Relaxed structures from a DFT study of the 180° domain wall on (11-20) in wurtzite Al0.833B0.167N

They can include metastable forms and reference structures, such as a clean host or a free molecule. Learned potentials proposed many of the starting structures, and made any amorphous part.

The alloy with the wall at one place (Al100B20N120), relaxed in r2SCAN+rVV10:
240
Lattice="9.6724 0 0 0 10.4847 0 -0.091 2.6146 22.7942" pbc="T T T"
B 4.371 3.311 0.263
N 5.325 9.773 0.566
N 5.003 4.567 0.727
N 7.464 2.824 0.831
N 2.947 2.944 0.754
Al 9.346 2.858 0.797
N 0.271 4.621 0.798
Al 2.174 4.629 0.786
N 2.796 8.074 0.844
Al 4.697 8.098 0.783
N 7.468 8.309 0.836
B 6.87 9.815 0.829
N 0.446 9.862 0.819
Al 2.342 9.859 0.839
Al 6.919 4.541 0.855
Al 9.382 8.21 0.864
N 7.47 10.625 2.09
Al 9.359 10.689 2.244
Al 6.785 1.914 2.263
N 0.375 1.959 2.28
Al 2.328 2.028 2.28
N 2.717 5.509 2.316
Al 4.583 5.461 2.333
Al 9.321 5.499 2.336
Al 2.083 7.242 2.371
N 5.175 7.232 2.358
Al 7.042 7.253 2.378
N 2.92 10.701 2.413
N 4.996 1.691 2.533
N 7.428 5.395 2.453
N 0.176 7.325 2.47
B 4.4 0.406 2.738
Al 6.958 9.842 3.728
N 5.036 9.897 3.709
Al 9.322 2.888 3.765
N 7.41 3.023 3.783
N 0.281 4.614 3.805
B 6.898 4.616 3.835
N 0.196 9.677 3.789
N 2.729 2.942 3.858
Al 4.594 2.858 3.889
N 5.269 4.63 3.886
Al 2.115 4.681 3.853
Al 4.492 8.113 3.86
N 7.734 8.115 3.907
B 9.39 8.126 3.85
Al 2.08 9.779 3.868
N 2.643 8.003 3.996
N 7.442 5.406 5.162
N 0.365 7.348 5.191
N 0.204 1.973 5.292
Al 2.088 2.011 5.325
Al 6.939 2.042 5.343
Al 9.366 5.552 5.26
N 2.631 5.722 5.344
B 2.154 7.255 5.299
N 2.661 10.731 5.336
N 7.452 10.708 5.318
Al 9.335 10.67 5.313
Al 4.529 5.596 5.403
Al 6.972 7.223 5.381
Al 4.529 10.685 5.373
N 5.085 1.979 5.462
N 5.109 7.374 5.466
N 2.818 7.988 6.692
N 2.64 2.929 6.835
Al 9.356 2.915 6.824
N 0.261 4.692 6.821
Al 6.889 4.696 6.834
B 4.519 8.028 6.78
Al 9.395 8.081 6.835
N 0.264 9.839 6.849
Al 2.148 9.787 6.837
Al 4.498 2.921 6.934
N 7.485 2.936 6.88
Al 2.145 4.715 6.892
N 5 9.603 6.869
Al 6.896 9.754 6.886
N 4.99 4.74 7.011
N 7.496 7.971 7.041
N 5.13 7.143 8.178
N 7.496 5.718 8.296
Al 2.241 7.208 8.338
B 6.87 7.167 8.288
N 0.23 2.026 8.357
N 5.062 1.984 8.439
Al 6.941 2.025 8.402
Al 2.091 2.065 8.37
B 4.497 5.492 8.351
Al 9.397 5.572 8.352
N 0.373 7.28 8.358
Al 4.51 10.681 8.375
N 7.48 10.718 8.373
Al 9.358 10.734 8.37
N 2.646 10.752 8.363
N 2.832 5.434 8.51
N 5.078 4.764 9.639
Al 6.917 4.791 9.799
Al 4.648 8.068 9.792
Al 4.492 3 9.897
N 7.523 3.019 9.896
Al 9.406 2.972 9.872
N 2.614 3.116 9.868
N 0.48 4.705 9.853
B 2.164 4.667 9.871
N 7.355 7.931 9.861
N 2.777 8.12 9.858
Al 9.28 8.071 9.882
N 0.218 9.837 9.917
Al 2.103 9.845 9.895
Al 6.945 9.799 9.923
N 5.102 9.872 9.916
N 2.682 5.409 11.215
Al 4.598 5.477 11.281
N 7.44 5.71 11.336
Al 2.142 7.196 11.329
N 5.259 7.187 11.319
B 6.868 7.187 11.281
N 0.216 2.048 11.365
Al 2.11 2.081 11.35
Al 6.939 2.06 11.398
Al 9.389 5.56 11.363
N 0.27 7.287 11.417
N 2.654 10.816 11.363
Al 4.553 10.844 11.4
N 7.492 10.775 11.417
Al 9.399 10.794 11.426
N 5.04 2.176 11.518
N 7.153 8.048 12.736
N 4.755 4.453 12.915
Al 2.824 4.559 12.905
Al 7.497 4.676 12.938
Al 5.242 8.134 12.917
Al 0.318 2.86 13.013
N 2.175 2.889 12.986
B 5.276 2.921 12.973
N 6.912 2.908 13.04
N 9.396 4.613 12.966
N 2.284 8.119 12.955
Al 0.399 8.204 13.038
Al 7.641 9.825 13.009
Al 2.732 9.888 12.98
N 4.651 9.883 12.975
N 9.552 9.979 13.123
N 4.698 2.105 14.292
Al 2.787 1.994 14.439
Al 0.38 5.536 14.445
N 2.249 5.5 14.396
Al 7.671 7.333 14.417
N 9.498 1.777 14.48
Al 7.622 1.928 14.491
Al 5.206 5.497 14.458
N 7.062 5.586 14.473
Al 2.765 7.268 14.519
N 4.641 7.268 14.471
B 0.366 10.693 14.454
N 1.996 10.733 14.488
Al 5.234 10.775 14.469
N 9.565 7.354 14.627
N 7.097 10.616 14.614
N 9.435 9.776 15.817
N 7.064 8.358 15.889
B 7.659 9.837 15.894
Al 0.391 2.823 15.96
N 2.264 2.904 15.991
Al 5.201 2.913 15.964
N 7.067 2.896 15.968
N 9.516 4.612 15.956
Al 2.792 4.698 15.985
N 4.646 4.685 16.04
Al 7.633 4.658 15.97
B 0.363 8.127 15.964
Al 5.171 8.221 15.994
Al 2.654 9.842 16.001
N 4.516 9.949 15.968
N 2.088 8.051 16.128
N 9.46 7.405 17.267
N 7.136 10.629 17.273
Al 0.4 5.617 17.426
Al 7.587 7.36 17.385
Al 0.292 10.68 17.422
N 7.024 5.593 17.454
N 2.311 5.747 17.494
B 2.757 7.328 17.525
N 2.177 10.738 17.528
Al 5.237 10.709 17.502
Al 7.626 12.45 17.453
Al 2.798 12.481 17.515
N 9.485 12.468 17.489
N 4.675 2.012 17.55
Al 5.145 5.635 17.587
N 4.497 7.445 17.612
N 2.24 8.045 18.827
N 9.45 4.678 18.932
Al 0.368 8.127 18.892
N 6.803 8.096 18.93
Al 7.511 9.818 18.933
Al 0.374 2.898 18.997
N 2.28 2.918 19.04
N 7.069 2.865 18.997
Al 2.808 4.713 19.021
Al 7.565 4.664 18.972
B 5.201 8.11 18.991
Al 2.848 9.819 18.99
N 9.385 9.848 18.996
Al 5.222 2.905 19.125
N 4.69 4.742 19.215
N 4.753 9.804 19.152
N 4.741 7.244 20.259
Al 2.833 7.216 20.407
N 9.361 7.26 20.415
Al 0.295 5.507 20.509
N 2.132 5.521 20.518
N 6.83 5.502 20.492
B 5.239 5.636 20.475
Al 7.486 7.242 20.473
B 5.279 10.601 20.518
Al 0.345 10.729 20.511
N 2.199 10.728 20.488
N 6.858 10.686 20.47
Al 7.587 12.428 20.512
N 9.443 12.479 20.521
Al 2.883 12.452 20.57
N 4.794 12.304 20.684
N 4.705 9.896 21.831
Al 2.891 4.617 21.93
N 4.641 5.211 21.855
N 2.204 8.112 21.929
Al 5.176 8.118 21.862
Al 0.38 2.907 22.013
N 2.289 2.909 22.025
Al 7.344 4.543 22.013
N 9.308 4.583 21.967
Al 0.266 8.136 21.955
Al 2.789 9.844 21.974
Al 7.487 9.893 22.035
N 9.392 9.886 22.05
B 5.487 12.73 21.997
N 6.914 2.72 22.07
N 7.038 8.109 22.063

The alloy with the wall at one place (Al100B20N120), relaxed in r2SCAN+rVV10:
240
Lattice="9.6724 0 -0.006 0 10.4847 -0.0052 -0.0144 2.6091 22.7387" pbc="T T T"
N 7.489 8.037 0.553
N 5.047 4.439 0.738
Al 2.269 4.601 0.73
B 4.515 2.904 0.808
N 7.595 2.899 0.814
Al 9.45 2.851 0.839
N 0.366 4.613 0.809
Al 6.968 4.613 0.766
N 2.61 8.11 0.778
Al 4.559 8.154 0.78
Al 9.36 8.164 0.787
Al 7.064 9.827 0.798
Al 2.111 9.876 0.843
N 5.164 9.874 0.805
N 2.874 2.882 0.877
N 0.167 9.967 0.95
N 5.1 2.121 2.141
N 2.719 5.546 2.247
Al 7.023 7.307 2.226
Al 4.634 0.3 2.288
N 0.256 1.744 2.318
Al 2.162 1.946 2.319
Al 6.992 1.971 2.274
Al 4.576 5.487 2.271
N 7.523 5.525 2.275
Al 9.384 5.535 2.28
N 5.152 7.265 2.307
B 9.328 10.643 2.313
N 2.785 10.689 2.334
Al 2.082 7.272 2.353
N 0.181 7.367 2.432
N 7.669 10.636 2.433
N 0.205 9.771 3.618
B 9.37 8.241 3.689
Al 9.389 2.813 3.787
N 2.705 2.911 3.817
Al 4.577 2.912 3.812
N 7.519 2.872 3.813
N 0.285 4.592 3.766
Al 2.147 4.682 3.781
Al 6.982 4.653 3.819
Al 4.596 8.183 3.842
N 7.688 8.315 3.754
Al 2.087 9.809 3.8
N 5.4 9.907 3.799
B 7.061 9.874 3.791
N 5.108 4.696 3.881
N 2.714 8.058 3.937
N 0.439 7.403 5.111
Al 9.469 5.592 5.248
B 2.165 7.298 5.213
N 7.473 10.614 5.173
Al 9.362 10.655 5.221
N 0.27 1.94 5.323
Al 2.152 1.997 5.318
Al 6.988 1.965 5.335
N 7.576 5.581 5.306
N 2.63 5.747 5.268
Al 7.026 7.358 5.285
N 2.757 10.73 5.258
N 5.129 2.036 5.406
Al 4.526 5.648 5.397
Al 4.626 10.726 5.36
N 5.137 7.431 5.46
N 2.836 8.01 6.614
Al 9.478 8.117 6.735
N 2.721 2.914 6.815
Al 9.421 2.875 6.844
N 0.327 4.651 6.78
Al 2.188 4.701 6.792
Al 6.972 4.673 6.841
B 4.465 7.995 6.756
N 7.62 8.121 6.838
Al 2.252 9.794 6.752
Al 6.915 9.817 6.821
N 0.381 9.869 6.787
N 7.523 2.874 6.89
Al 4.575 2.971 6.98
N 5.074 4.797 6.988
N 4.993 9.763 7.006
N 4.979 7.237 8.067
Al 2.26 1.959 8.326
N 2.927 5.52 8.291
Al 9.446 5.472 8.341
B 4.515 5.645 8.286
N 0.381 7.225 8.271
Al 2.247 7.228 8.252
Al 6.912 7.195 8.288
B 4.412 10.304 8.326
N 2.931 10.639 8.317
Al 9.417 10.735 8.303
N 7.561 10.773 8.265
N 0.385 1.977 8.383
N 7.602 5.47 8.374
Al 6.905 2.008 8.467
N 5.08 2.216 8.618
N 5.066 9.932 9.641
N 5.09 5.197 9.666
Al 4.598 8.114 9.7
N 2.934 2.828 9.813
N 0.448 4.545 9.791
Al 6.832 4.538 9.798
Al 2.399 4.6 9.812
N 2.733 8.103 9.811
N 7.469 8.128 9.82
Al 9.41 8.099 9.768
N 0.288 9.847 9.842
Al 7.011 9.903 9.777
B 4.415 2.514 9.865
Al 9.376 2.872 9.877
Al 2.184 9.836 9.864
N 7.501 2.82 10.031
B 5.436 5.907 10.88
N 4.725 2.128 11.342
N 6.851 5.562 11.346
N 4.816 7.18 11.336
B 7.649 1.984 11.421
Al 0.46 5.447 11.411
N 2.34 5.451 11.444
Al 2.875 7.173 11.414
Al 7.635 7.212 11.45
N 9.509 7.193 11.38
Al 5.231 10.838 11.386
N 7.141 10.879 11.39
N 9.271 1.942 11.478
Al 2.859 2.013 11.481
Al 0.339 10.76 11.485
N 2.244 10.78 11.457
N 6.965 2.748 12.721
B 5.313 2.895 12.822
Al 7.445 4.605 12.823
N 9.362 4.562 12.845
N 4.652 9.812 12.849
Al 0.327 2.816 12.924
N 2.17 2.862 12.916
Al 2.983 4.55 12.915
Al 0.349 8.105 12.927
N 2.222 8.077 12.89
Al 5.313 8.059 12.93
N 4.824 4.312 13.005
Al 2.764 9.832 12.976
Al 7.684 9.881 12.96
N 7.189 8.048 13.057
N 9.579 9.928 13.093
N 4.689 2.009 14.18
Al 7.63 1.933 14.333
N 9.55 1.753 14.412
Al 2.795 1.93 14.399
Al 5.279 5.442 14.399
Al 0.321 5.463 14.363
N 2.223 5.492 14.394
N 7.152 5.677 14.394
N 4.643 7.204 14.427
B 7.694 7.228 14.417
N 9.328 7.216 14.411
Al 2.807 7.255 14.442
Al 5.161 10.719 14.421
N 6.996 10.706 14.444
B 0.399 10.689 14.474
N 2.166 10.616 14.608
N 7.121 8.018 15.736
N 9.49 9.943 15.736
Al 5.218 2.79 15.837
Al 0.399 2.771 15.914
N 2.286 2.822 15.937
N 7.087 2.849 15.862
N 9.513 4.547 15.893
Al 2.821 4.603 15.912
Al 7.648 4.642 15.898
Al 5.223 8.149 15.933
Al 0.386 8.169 15.862
Al 7.619 9.816 15.909
N 4.694 4.592 15.979
N 2.306 8.294 15.955
B 2.775 9.851 15.979
N 4.536 9.929 16.05
N 2.233 10.556 17.305
Al 0.393 5.5 17.396
N 2.269 5.546 17.408
Al 7.602 7.288 17.394
N 9.486 7.273 17.385
Al 0.346 10.672 17.362
N 4.752 12.194 17.408
Al 2.857 12.339 17.401
Al 7.572 12.386 17.424
N 9.459 12.419 17.434
Al 5.248 5.521 17.492
N 7.105 5.507 17.45
Al 2.863 7.304 17.493
B 5.23 10.614 17.457
N 4.764 7.362 17.587
N 6.918 10.566 17.563
B 5.252 8.228 18.84
N 4.74 9.771 18.774
N 9.204 9.808 18.844
Al 0.389 2.842 18.94
N 2.272 2.841 18.914
Al 5.222 2.788 18.921
Al 2.812 4.644 18.936
N 9.534 4.621 18.943
Al 0.357 8.112 18.936
N 6.909 8.293 18.899
Al 2.861 9.778 18.895
B 7.551 9.784 18.926
N 7.081 2.836 18.953
N 4.666 4.571 18.979
Al 7.648 4.621 18.971
N 2.244 8.03 19.099
N 4.544 7.395 20.251
Al 0.453 5.559 20.439
N 7.014 5.59 20.45
N 2.355 5.705 20.45
N 9.401 7.247 20.411
B 2.852 7.298 20.377
Al 7.56 7.368 20.425
N 7.189 10.526 20.439
Al 5.305 10.639 20.404
Al 0.242 10.672 20.389
N 2.143 10.693 20.364
Al 5.146 5.594 20.467
Al 2.79 12.441 20.467
N 4.672 12.42 20.477
Al 7.635 12.386 20.465
N 9.486 12.456 20.475
N 2.305 7.994 21.75
N 7.117 2.889 21.946
Al 7.618 4.653 21.919
N 9.538 4.661 21.919
Al 0.367 8.074 21.904
Al 5.13 8.13 21.885
Al 2.742 9.798 21.869
B 7.695 9.772 21.906
N 9.35 9.787 21.923
N 4.596 9.858 21.915
Al 0.312 2.909 21.986
N 2.228 2.903 21.967
Al 5.218 2.935 21.967
Al 2.83 4.666 21.965
N 7.071 8.313 21.967
N 4.713 4.737 22.111

The alloy with the wall at one place (Al100B20N120), relaxed in r2SCAN+rVV10:
240
Lattice="9.6724 0 0 0 10.4847 0 -0.0286 2.5979 22.74" pbc="T T T"
N 7.48 8.036 0.552
N 5.038 4.437 0.726
Al 2.258 4.598 0.727
B 4.505 2.902 0.804
N 7.585 2.897 0.815
Al 9.441 2.85 0.846
N 0.356 4.612 0.81
Al 6.96 4.611 0.76
N 2.602 8.107 0.775
Al 4.551 8.154 0.775
Al 9.35 8.163 0.792
Al 7.056 9.826 0.8
Al 2.101 9.873 0.84
N 5.156 9.872 0.804
N 2.864 2.879 0.875
N 0.157 9.965 0.95
N 5.087 2.119 2.14
N 2.705 5.541 2.248
Al 4.563 5.482 2.249
Al 7.013 7.304 2.223
Al 4.62 0.3 2.283
N 0.243 1.742 2.317
Al 2.15 1.942 2.319
Al 6.978 1.969 2.274
N 7.512 5.523 2.271
Al 9.372 5.533 2.287
Al 2.069 7.268 2.348
N 5.139 7.262 2.303
B 9.315 10.642 2.324
N 2.773 10.685 2.337
N 0.168 7.365 2.433
N 7.656 10.635 2.441
N 0.188 9.768 3.619
B 9.353 8.241 3.692
Al 9.37 2.804 3.795
N 2.69 2.904 3.82
Al 4.561 2.9 3.818
N 7.5 2.865 3.817
N 0.265 4.585 3.77
Al 6.975 4.647 3.812
Al 2.125 4.672 3.778
Al 4.582 8.192 3.83
N 7.676 8.313 3.753
Al 2.071 9.807 3.796
N 5.384 9.91 3.797
B 7.044 9.874 3.796
N 5.098 4.686 3.851
N 2.698 8.053 3.934
N 0.429 7.395 5.116
B 2.133 7.294 5.205
N 7.446 10.604 5.186
Al 9.336 10.649 5.23
N 0.248 1.935 5.32
Al 2.132 1.993 5.33
Al 6.969 1.959 5.344
N 7.562 5.577 5.3
Al 9.455 5.584 5.262
N 2.6 5.741 5.272
Al 4.492 5.669 5.304
Al 7.017 7.358 5.281
N 2.742 10.723 5.254
N 5.11 2.026 5.423
N 5.123 7.441 5.449
Al 4.609 10.716 5.365
N 2.829 8.021 6.612
B 4.452 8.06 6.735
Al 2.201 9.794 6.74
N 2.719 2.922 6.81
N 0.299 4.644 6.811
Al 2.153 4.677 6.805
Al 6.943 4.669 6.832
N 7.615 8.116 6.837
Al 9.471 8.099 6.761
N 0.348 9.849 6.783
N 7.491 2.875 6.896
Al 9.385 2.859 6.862
N 5.044 4.829 6.9
Al 6.9 9.806 6.854
Al 4.567 2.966 7.018
N 4.971 9.677 7.017
B 4.434 5.752 7.894
N 4.947 7.173 8.082
Al 2.297 7.22 8.248
N 2.895 10.649 8.25
N 0.382 1.94 8.31
Al 2.316 1.971 8.347
N 3.008 5.509 8.268
N 7.493 5.502 8.339
Al 9.354 5.498 8.338
N 0.408 7.186 8.255
Al 6.91 7.203 8.264
B 4.347 10.249 8.317
Al 9.399 10.74 8.289
N 7.513 10.754 8.288
Al 6.826 1.97 8.46
N 5.012 2.288 8.665
N 4.695 9.847 9.733
Al 0.362 2.867 9.918
N 2.265 2.908 9.923
Al 7.438 4.535 9.943
Al 3.132 4.551 9.909
N 9.393 4.565 9.909
Al 5.096 7.985 9.873
Al 0.437 8.08 9.89
N 2.359 8.092 9.896
N 6.989 8.095 9.897
Al 7.602 9.845 9.91
N 9.523 9.813 9.913
Al 2.789 9.863 9.954
B 5.365 2.938 10.113
N 7.017 2.725 10.164
N 4.967 4.457 10.198
N 2.271 5.411 11.343
Al 5.281 10.82 11.333
Al 2.914 2.049 11.397
B 7.614 1.991 11.413
N 9.244 1.986 11.39
N 4.79 2.15 11.442
B 5.371 5.266 11.431
Al 0.408 5.416 11.372
N 6.922 5.468 11.446
N 4.731 6.96 11.413
Al 2.86 7.135 11.421
Al 7.596 7.178 11.417
N 9.474 7.195 11.376
Al 0.328 10.766 11.446
N 2.226 10.789 11.427
N 7.152 10.851 11.429
N 6.988 2.748 12.776
B 5.337 2.843 12.785
N 4.859 4.471 12.815
N 4.65 9.804 12.819
Al 0.351 2.785 12.895
N 2.206 2.839 12.901
N 9.447 4.544 12.902
Al 2.915 4.561 12.872
Al 7.578 4.573 12.902
Al 5.284 8.02 12.906
Al 0.327 8.103 12.929
N 2.202 8.069 12.896
Al 2.752 9.831 12.964
Al 7.678 9.861 12.985
N 7.18 8.026 13.058
N 9.585 9.943 13.097
N 4.711 2.082 14.166
N 9.564 1.748 14.407
Al 2.809 1.938 14.387
Al 7.644 1.921 14.351
Al 0.354 5.469 14.385
N 2.25 5.495 14.383
Al 5.299 5.479 14.385
N 7.169 5.666 14.419
N 4.648 7.221 14.447
B 7.695 7.226 14.415
N 9.33 7.214 14.424
Al 2.814 7.269 14.443
Al 5.155 10.742 14.386
B 0.393 10.69 14.462
N 6.989 10.705 14.458
N 2.192 10.619 14.605
N 7.127 8.021 15.741
N 9.492 9.947 15.739
Al 5.241 2.796 15.845
Al 0.411 2.771 15.906
N 2.297 2.825 15.931
N 7.107 2.848 15.879
N 9.531 4.55 15.914
Al 2.832 4.603 15.904
N 4.707 4.596 15.938
Al 7.666 4.64 15.918
Al 0.389 8.174 15.862
Al 5.231 8.172 15.931
Al 7.62 9.817 15.917
N 2.309 8.301 15.957
B 2.784 9.862 15.97
N 4.541 9.954 16.037
N 2.238 10.562 17.301
Al 0.405 5.505 17.404
N 2.283 5.549 17.4
Al 7.607 7.289 17.394
N 9.491 7.274 17.393
B 5.232 10.624 17.45
Al 0.353 10.674 17.358
N 4.758 12.204 17.411
Al 2.861 12.343 17.402
Al 7.585 12.385 17.44
N 9.47 12.421 17.442
Al 5.25 5.529 17.473
N 7.105 5.509 17.457
Al 2.868 7.312 17.489
N 4.768 7.372 17.581
N 6.922 10.57 17.569
B 5.255 8.232 18.833
N 4.74 9.776 18.768
N 9.205 9.81 18.848
Al 0.393 2.844 18.939
N 2.274 2.845 18.912
Al 5.225 2.792 18.92
Al 2.816 4.646 18.93
Al 0.358 8.115 18.936
N 6.909 8.296 18.898
Al 2.861 9.781 18.89
B 7.55 9.786 18.924
N 7.085 2.838 18.959
N 4.669 4.575 18.962
Al 7.65 4.623 18.975
N 9.537 4.623 18.952
N 2.245 8.032 19.097
N 4.539 7.394 20.247
Al 0.452 5.561 20.441
N 2.354 5.705 20.446
N 9.398 7.248 20.416
B 2.851 7.299 20.374
Al 7.557 7.369 20.422
N 7.186 10.527 20.442
Al 5.303 10.641 20.4
Al 0.24 10.673 20.388
N 2.14 10.694 20.36
Al 5.142 5.594 20.459
N 7.011 5.591 20.452
Al 2.787 12.442 20.465
N 4.67 12.422 20.474
Al 7.634 12.386 20.469
N 9.484 12.458 20.48
N 2.298 7.993 21.749
N 7.112 2.888 21.949
Al 7.613 4.653 21.92
N 9.533 4.662 21.926
Al 0.36 8.076 21.904
Al 5.125 8.13 21.877
Al 2.736 9.796 21.865
B 7.688 9.773 21.901
N 9.345 9.789 21.928
N 4.589 9.858 21.91
Al 0.306 2.91 21.986
N 2.221 2.901 21.965
Al 5.214 2.935 21.966
Al 2.824 4.664 21.962
N 7.066 8.313 21.964
N 4.706 4.734 22.106

The alloy with the wall at one place (Al100B20N120), relaxed in r2SCAN+rVV10:
240
Lattice="9.6724 0 0 0 10.4847 0 -0.0286 2.5979 22.74" pbc="T T T"
N 7.502 8.038 0.55
N 5.058 4.44 0.736
Al 2.276 4.604 0.726
B 4.525 2.904 0.805
N 7.605 2.902 0.809
Al 9.459 2.856 0.84
N 0.372 4.617 0.803
Al 6.979 4.615 0.765
N 2.616 8.114 0.776
Al 4.564 8.159 0.787
Al 9.371 8.167 0.79
Al 7.074 9.825 0.8
Al 2.117 9.879 0.839
N 5.175 9.874 0.806
N 2.88 2.886 0.871
N 0.174 9.97 0.944
N 5.104 2.121 2.125
N 2.722 5.55 2.239
Al 7.028 7.309 2.222
Al 4.636 0.301 2.282
N 0.258 1.746 2.308
Al 2.161 1.946 2.308
Al 6.995 1.972 2.263
Al 4.579 5.49 2.264
N 7.527 5.528 2.272
Al 9.386 5.539 2.281
Al 2.083 7.274 2.348
N 5.157 7.265 2.305
B 9.329 10.645 2.319
N 2.788 10.692 2.333
N 0.184 7.369 2.428
N 7.672 10.639 2.432
N 0.202 9.773 3.611
B 9.369 8.24 3.696
N 7.686 8.317 3.748
Al 9.385 2.817 3.779
N 2.7 2.914 3.801
Al 4.571 2.915 3.783
N 7.519 2.877 3.796
N 0.281 4.596 3.761
Al 2.142 4.685 3.768
Al 6.979 4.654 3.812
Al 4.592 8.183 3.834
Al 2.081 9.809 3.789
N 5.397 9.903 3.785
B 7.057 9.873 3.785
N 5.104 4.696 3.87
N 2.71 8.061 3.928
N 0.423 7.412 5.102
Al 9.457 5.6 5.246
B 2.159 7.304 5.208
N 7.464 10.614 5.163
N 2.743 10.729 5.247
Al 9.352 10.657 5.219
N 0.262 1.94 5.302
Al 2.137 1.994 5.297
Al 6.981 1.965 5.31
N 7.566 5.584 5.297
N 2.618 5.749 5.252
Al 7.014 7.359 5.275
Al 4.611 10.72 5.337
N 5.121 2.027 5.354
Al 4.515 5.655 5.38
N 5.128 7.43 5.448
N 2.813 8.007 6.597
B 4.461 8.012 6.747
Al 9.456 8.122 6.739
Al 2.227 9.789 6.738
N 2.697 2.914 6.79
Al 9.415 2.879 6.826
N 0.309 4.661 6.778
Al 2.167 4.699 6.767
Al 6.962 4.673 6.832
N 7.599 8.123 6.829
Al 6.897 9.819 6.809
N 0.358 9.874 6.784
N 7.524 2.881 6.853
Al 4.553 2.969 6.899
N 5.058 4.791 6.962
N 4.965 9.728 6.969
N 4.953 7.222 8.058
B 4.485 5.609 8.243
Al 2.219 7.223 8.229
Al 2.267 1.949 8.31
N 2.894 5.506 8.264
Al 9.436 5.478 8.348
N 0.349 7.239 8.273
Al 6.891 7.199 8.275
B 4.38 10.28 8.287
N 2.894 10.613 8.303
Al 9.4 10.743 8.306
N 7.539 10.769 8.26
N 0.366 1.997 8.357
Al 6.896 2.021 8.414
N 7.575 5.468 8.37
N 5.062 2.148 8.453
N 5.034 9.858 9.586
N 4.996 5.157 9.666
Al 4.537 8.061 9.709
B 4.5 2.411 9.763
N 2.999 2.759 9.838
N 0.479 4.582 9.846
Al 2.418 4.554 9.796
Al 6.772 4.616 9.85
N 2.692 8.09 9.811
N 7.477 8.136 9.828
Al 9.376 8.096 9.806
Al 6.922 9.918 9.771
Al 9.368 2.873 9.892
Al 2.135 9.843 9.888
N 0.254 9.871 9.888
N 7.456 2.824 10.035
B 4.44 5.836 10.83
N 5.19 2.012 10.997
B 6.717 2.038 11.228
Al 4.646 10.761 11.24
N 0.361 1.968 11.317
Al 2.247 1.966 11.348
Al 9.395 5.434 11.322
N 3.022 5.543 11.284
N 7.536 5.456 11.28
N 5.061 7.128 11.286
N 0.261 7.203 11.339
Al 2.158 7.211 11.349
Al 7.002 7.16 11.334
N 7.333 10.914 11.329
N 2.763 10.711 11.382
Al 9.267 10.825 11.38
N 6.86 2.767 12.786
N 4.855 9.792 12.828
Al 0.418 2.818 12.93
N 2.29 2.89 12.94
N 9.41 4.499 12.931
Al 3.089 4.563 12.897
Al 7.472 4.582 12.877
Al 0.263 8.184 12.942
Al 7.319 9.856 12.944
Al 5.23 8.008 12.951
N 7.146 7.973 13.038
N 2.185 8.149 12.951
Al 2.901 9.82 12.998
N 4.931 4.385 13.085
N 9.382 9.982 13.078
B 5.419 3.039 13.259
Al 7.546 1.935 14.338
N 4.79 2.131 14.28
Al 0.369 5.474 14.35
N 2.263 5.505 14.348
N 9.476 1.744 14.373
Al 2.909 1.977 14.408
N 7.176 5.678 14.427
B 7.701 7.211 14.408
N 9.332 7.225 14.406
B 9.551 10.715 14.368
Al 5.316 5.499 14.492
N 4.633 7.222 14.482
Al 2.799 7.281 14.454
Al 5.002 10.734 14.495
N 6.907 10.723 14.502
N 2.824 10.629 14.644
N 7.141 8.006 15.744
N 9.454 9.977 15.684
Al 0.412 8.196 15.84
Al 0.404 2.771 15.898
N 2.286 2.829 15.927
N 7.132 2.869 15.9
Al 2.828 4.615 15.904
N 9.558 4.561 15.898
Al 7.7 4.655 15.924
Al 7.557 9.814 15.937
Al 5.271 2.83 15.964
N 4.706 4.614 16.027
Al 5.262 8.13 15.986
N 2.336 8.316 15.972
B 2.958 9.872 16.007
N 4.665 9.891 16.2
N 2.277 10.569 17.298
Al 0.387 10.68 17.326
Al 0.422 5.515 17.398
N 2.291 5.554 17.405
Al 7.637 7.293 17.406
N 9.518 7.295 17.376
Al 2.877 12.352 17.407
N 9.491 12.421 17.434
Al 5.273 5.531 17.537
N 7.133 5.514 17.467
Al 2.882 7.314 17.499
B 5.282 10.575 17.512
N 4.774 12.207 17.451
Al 7.61 12.387 17.458
N 4.782 7.352 17.626
N 6.954 10.574 17.611
N 4.77 9.767 18.825
N 9.241 9.82 18.831
Al 0.415 2.85 18.936
N 2.293 2.851 18.915
N 9.558 4.63 18.946
Al 2.833 4.652 18.937
Al 0.385 8.123 18.932
B 5.269 8.222 18.878
N 6.939 8.296 18.908
Al 2.887 9.789 18.901
B 7.582 9.791 18.936
Al 5.244 2.791 18.954
N 7.106 2.843 18.968
N 4.686 4.57 19.005
Al 7.675 4.626 18.985
N 2.268 8.039 19.104
N 4.568 7.398 20.264
Al 0.473 5.567 20.439
N 2.372 5.713 20.448
B 2.868 7.305 20.382
N 9.422 7.255 20.409
Al 7.582 7.372 20.431
Al 5.331 10.642 20.432
Al 0.266 10.678 20.383
N 2.163 10.7 20.367
Al 5.166 5.599 20.484
N 7.033 5.595 20.456
N 7.218 10.528 20.45
Al 2.808 12.446 20.47
N 4.69 12.419 20.495
Al 7.659 12.388 20.477
N 9.507 12.463 20.474
N 2.318 7.999 21.749
Al 7.634 4.654 21.921
N 9.552 4.666 21.919
Al 0.381 8.081 21.901
Al 5.147 8.134 21.895
Al 2.757 9.801 21.872
B 7.713 9.777 21.906
N 9.369 9.794 21.924
N 4.609 9.859 21.93
Al 0.327 2.915 21.983
N 2.24 2.908 21.965
Al 5.233 2.94 21.976
N 7.132 2.891 21.951
Al 2.842 4.669 21.962
N 7.089 8.316 21.969
N 4.725 4.739 22.115
